Relaxed structures: Fm-3m Li2O(111) on Cm ScAl3N4(010) [wurtzite (11-20)]

6 cells of Li2O(111) on 1 of ScAl3N4(010), with [1-21] along [001]; the film is strained by +4.4% and +0.0% in the plane and −0.9% along its normal. The learned potential PET-MAD placed the film on the substrate, for up to three pairs of terminations. DFT then relaxed up to 6 Å on each side of the interface, with the rest of the substrate held and the rest of the film rigid, and the same atoms of each slab alone.

The interface (36 Al, 84 Li, 48 N, 42 O and 12 Sc atoms), relaxed in r2SCAN+rVV10:
222
Lattice="5.592 0 0 0.0003 10.1111 0 0 0 50.4" pbc="T T F"
Sc 2.716 4.989 6.846
N 4.553 9.406 6.927
N 4.642 4.471 7.13
N 2.858 1.934 7.212
N 2.779 6.927 7.207
Al 3.014 0.13 7.297
Al 4.407 7.66 7.331
Al 4.484 2.709 7.424
N 1.727 4.414 8.541
Sc 0.026 10.06 8.522
Al 5.574 5.096 8.62
N 0.006 2.033 8.718
Al 1.829 2.548 8.667
N 0.002 7.06 8.675
Al 1.869 7.601 8.663
N 2.005 9.515 8.661
Sc 2.772 5.04 10.199
N 4.581 9.48 10.199
Al 2.841 0.035 10.267
N 2.82 2.008 10.271
Al 4.686 2.615 10.309
N 4.776 4.523 10.264
N 2.784 7.117 10.287
Al 4.636 7.603 10.292
N 0.002 2.079 11.853
Al 1.863 2.544 11.853
N 1.758 4.414 11.853
Al 0.037 5.108 11.853
N 0.039 7.068 11.853
Al 1.907 7.681 11.853
N 1.998 9.583 11.853
Sc 0.002 10.11 11.853
Al 2.833 0.052 13.454
N 2.835 2.012 13.454
Al 4.702 2.625 13.454
N 4.794 4.527 13.454
Sc 2.797 5.054 13.454
N 2.798 7.134 13.454
Al 4.659 7.6 13.454
N 4.554 9.47 13.454
N 0.002 2.079 15.054
Al 1.863 2.544 15.054
N 1.758 4.414 15.054
Al 0.037 5.108 15.054
N 0.039 7.068 15.054
Al 1.907 7.681 15.054
N 1.998 9.583 15.054
Sc 0.002 10.11 15.054
Al 2.833 0.052 16.655
N 2.835 2.012 16.655
Al 4.702 2.625 16.655
N 4.794 4.527 16.655
Sc 2.797 5.054 16.655
N 2.798 7.134 16.655
Al 4.659 7.6 16.655
N 4.554 9.47 16.655
N 0.002 2.079 18.256
Al 1.863 2.544 18.256
N 1.758 4.414 18.256
Al 0.037 5.108 18.256
N 0.039 7.068 18.256
Al 1.907 7.681 18.256
N 1.998 9.583 18.256
Sc 0.002 10.11 18.256
N 2.821 2.018 19.839
Al 4.686 2.607 19.836
N 4.782 4.514 19.843
N 2.807 7.116 19.843
Al 4.659 7.617 19.844
Al 2.834 0.041 19.854
Sc 2.791 5.048 19.88
N 4.575 9.493 19.888
N 5.564 2.056 21.418
Al 1.815 2.553 21.383
Al 0.028 5.113 21.412
N 0.033 7.063 21.419
Al 1.91 7.656 21.447
N 1.985 9.555 21.414
N 1.764 4.437 21.531
Sc 5.585 10.077 21.561
Al 2.774 0.027 23.039
N 2.758 2.004 22.976
Al 4.609 2.535 23.01
N 4.773 4.457 23.016
N 2.818 7.078 23.047
Al 4.654 7.611 23.025
Sc 2.815 5.019 23.189
N 4.493 9.456 23.16
Al 1.529 2.53 24.278
Al 0.209 5.21 24.332
N 5.457 1.897 24.523
N 0.121 7.019 24.475
N 1.805 9.628 24.499
Al 1.903 7.776 24.599
N 1.7 4.283 24.818
Sc 5.481 9.99 24.926
Li 4.491 7.134 26.055
O 2.604 7.412 26.221
Li 4.566 2.147 26.291
Li 1.943 5.643 26.365
Li 2.076 10.086 26.384
Li 1.815 3.248 26.799
Li 4.612 4.605 27.055
O 0.12 9.776 27.057
Li 0.893 7.819 27.242
O 2.844 1.469 27.28
O 5.464 6.21 27.412
O 5.579 3.092 27.548
O 2.814 4.612 27.634
Li 4.037 0.079 27.853
Li 0.882 1.411 27.88
Li 3.608 6.282 28.033
Li 3.694 2.99 28.187
Li 0.925 4.723 28.202
Li 0.159 9.599 29.153
Li 2.749 1.304 29.303
Li 5.583 6.502 29.276
Li 0.022 2.993 29.415
Li 2.809 4.678 29.477
Li 2.792 8.123 29.477
O 3.771 9.748 29.846
O 0.958 1.282 29.957
O 3.721 6.466 29.991
O 0.985 8.082 29.992
O 3.747 2.975 30.068
O 0.958 4.707 30.082
Li 4.699 1.274 30.594
Li 4.718 8.098 30.634
Li 1.854 9.788 30.65
Li 1.901 2.991 30.673
Li 4.724 4.725 30.655
Li 1.856 6.388 30.654
Li 0.975 1.331 31.956
Li 3.771 3.016 31.956
Li 0.976 4.702 31.956
Li 3.772 6.387 31.956
Li 0.976 8.072 31.956
Li 3.772 9.757 31.956
O 4.704 1.331 32.609
O 1.908 3.016 32.609
O 4.704 4.702 32.609
O 1.908 6.387 32.609
O 4.704 8.072 32.609
O 1.908 9.757 32.609
Li 2.839 1.331 33.262
Li 0.043 3.016 33.262
Li 2.84 4.702 33.262
Li 0.044 6.387 33.262
Li 2.84 8.072 33.262
Li 0.044 9.757 33.262
Li 4.704 1.331 34.569
Li 1.908 3.016 34.569
Li 4.704 4.702 34.569
Li 1.908 6.387 34.569
Li 4.704 8.072 34.569
Li 1.908 9.757 34.569
O 2.839 1.331 35.221
O 0.043 3.016 35.221
O 2.84 4.702 35.221
O 0.044 6.387 35.221
O 2.84 8.072 35.221
O 0.044 9.757 35.221
Li 0.975 1.331 35.875
Li 3.771 3.016 35.875
Li 0.976 4.702 35.875
Li 3.772 6.387 35.875
Li 0.976 8.072 35.875
Li 3.772 9.757 35.875
Li 2.839 1.331 37.181
Li 0.043 3.016 37.181
Li 2.84 4.702 37.181
Li 0.044 6.387 37.181
Li 2.84 8.072 37.181
Li 0.044 9.757 37.181
O 0.975 1.331 37.834
O 3.771 3.016 37.834
O 0.976 4.702 37.834
O 3.772 6.387 37.834
O 0.976 8.072 37.834
O 3.772 9.757 37.834
Li 4.704 1.331 38.487
Li 1.908 3.016 38.487
Li 4.704 4.702 38.487
Li 1.908 6.387 38.487
Li 4.704 8.072 38.487
Li 1.908 9.757 38.487
Li 0.988 1.33 39.78
Li 3.784 3.015 39.78
Li 0.988 4.7 39.78
Li 3.784 6.386 39.78
Li 0.988 8.071 39.78
Li 3.784 9.756 39.78
O 4.716 1.331 40.422
O 1.92 3.016 40.422
O 4.716 4.702 40.422
O 1.92 6.387 40.422
O 4.716 8.072 40.422
O 1.921 9.757 40.422
Li 2.865 1.329 41.069
Li 0.069 3.014 41.069
Li 2.865 4.7 41.069
Li 0.069 6.385 41.069
Li 2.865 8.07 41.069
Li 0.069 9.755 41.069
Li 4.736 1.333 42.366
Li 1.94 3.018 42.366
Li 4.736 4.704 42.366
Li 1.94 6.389 42.366
Li 4.736 8.074 42.366
Li 1.94 9.759 42.366
O 2.879 1.329 43.018
O 0.083 3.014 43.018
O 2.879 4.699 43.018
O 0.083 6.385 43.018
O 2.879 8.07 43.018
O 0.083 9.755 43.018
Li 1.035 1.33 43.629
Li 3.831 3.015 43.629
Li 1.035 4.701 43.629
Li 3.831 6.386 43.629
Li 1.035 8.071 43.629
Li 3.831 9.756 43.629

The strained slab of Fm-3m Li2O(111) alone (84 Li and 42 O atoms), relaxed in r2SCAN+rVV10:
126
Lattice="5.592 0 0 0.0003 10.1111 0 0 0 30.24" pbc="T T F"
Li 4.649 1.335 6.713
Li 1.853 3.021 6.713
Li 4.649 4.706 6.713
Li 1.854 6.391 6.713
Li 4.65 8.076 6.713
Li 1.854 9.761 6.713
O 2.805 1.334 7.324
O 0.009 3.019 7.324
O 2.806 4.704 7.324
O 0.01 6.39 7.324
O 2.806 8.075 7.324
O 0.01 9.76 7.324
Li 0.946 1.335 7.976
Li 3.742 3.02 7.976
Li 0.946 4.705 7.976
Li 3.742 6.391 7.976
Li 0.946 8.076 7.976
Li 3.742 9.761 7.976
Li 2.822 1.335 9.272
Li 0.026 3.02 9.272
Li 2.822 4.705 9.272
Li 0.026 6.39 9.272
Li 2.822 8.076 9.272
Li 0.026 9.761 9.272
O 0.966 1.334 9.92
O 3.762 3.019 9.92
O 0.966 4.705 9.92
O 3.762 6.39 9.92
O 0.966 8.075 9.92
O 3.762 9.76 9.92
Li 4.696 1.335 10.562
Li 1.9 3.02 10.562
Li 4.696 4.705 10.562
Li 1.9 6.39 10.562
Li 4.697 8.075 10.562
Li 1.901 9.761 10.562
Li 0.982 1.335 11.854
Li 3.778 3.02 11.854
Li 0.982 4.705 11.854
Li 3.778 6.39 11.854
Li 0.982 8.075 11.854
Li 3.778 9.761 11.854
O 4.71 1.335 12.507
O 1.914 3.02 12.507
O 4.71 4.705 12.507
O 1.914 6.39 12.507
O 4.71 8.075 12.507
O 1.914 9.761 12.507
Li 2.846 1.335 13.16
Li 0.05 3.02 13.16
Li 2.846 4.705 13.16
Li 0.05 6.39 13.16
Li 2.846 8.075 13.16
Li 0.05 9.761 13.16
Li 4.71 1.335 14.467
Li 1.914 3.02 14.467
Li 4.71 4.705 14.467
Li 1.914 6.39 14.467
Li 4.71 8.075 14.467
Li 1.914 9.761 14.467
O 2.846 1.335 15.12
O 0.05 3.02 15.12
O 2.846 4.705 15.12
O 0.05 6.39 15.12
O 2.846 8.075 15.12
O 0.05 9.761 15.12
Li 0.982 1.335 15.773
Li 3.778 3.02 15.773
Li 0.982 4.705 15.773
Li 3.778 6.39 15.773
Li 0.982 8.075 15.773
Li 3.778 9.761 15.773
Li 2.846 1.335 17.079
Li 0.05 3.02 17.079
Li 2.846 4.705 17.079
Li 0.05 6.39 17.079
Li 2.846 8.075 17.079
Li 0.05 9.761 17.079
O 0.982 1.335 17.732
O 3.778 3.02 17.732
O 0.982 4.705 17.732
O 3.778 6.39 17.732
O 0.982 8.075 17.732
O 3.778 9.761 17.732
Li 4.71 1.335 18.385
Li 1.914 3.02 18.385
Li 4.71 4.705 18.385
Li 1.914 6.39 18.385
Li 4.71 8.075 18.385
Li 1.914 9.761 18.385
Li 0.994 1.333 19.678
Li 3.79 3.019 19.678
Li 0.994 4.704 19.678
Li 3.79 6.389 19.678
Li 0.994 8.074 19.678
Li 3.791 9.76 19.678
O 4.722 1.335 20.32
O 1.926 3.02 20.32
O 4.723 4.705 20.32
O 1.926 6.39 20.32
O 4.723 8.075 20.32
O 1.927 9.761 20.32
Li 2.871 1.333 20.967
Li 0.075 3.018 20.967
Li 2.871 4.703 20.967
Li 0.075 6.388 20.967
Li 2.871 8.074 20.967
Li 0.075 9.759 20.967
Li 4.742 1.337 22.264
Li 1.946 3.022 22.264
Li 4.742 4.707 22.264
Li 1.946 6.392 22.264
Li 4.742 8.077 22.264
Li 1.946 9.763 22.264
O 2.885 1.333 22.916
O 0.089 3.018 22.916
O 2.885 4.703 22.916
O 0.089 6.388 22.916
O 2.885 8.073 22.916
O 0.089 9.758 22.916
Li 1.041 1.334 23.527
Li 3.837 3.019 23.527
Li 1.041 4.704 23.527
Li 3.837 6.389 23.527
Li 1.042 8.075 23.527
Li 3.837 9.76 23.527
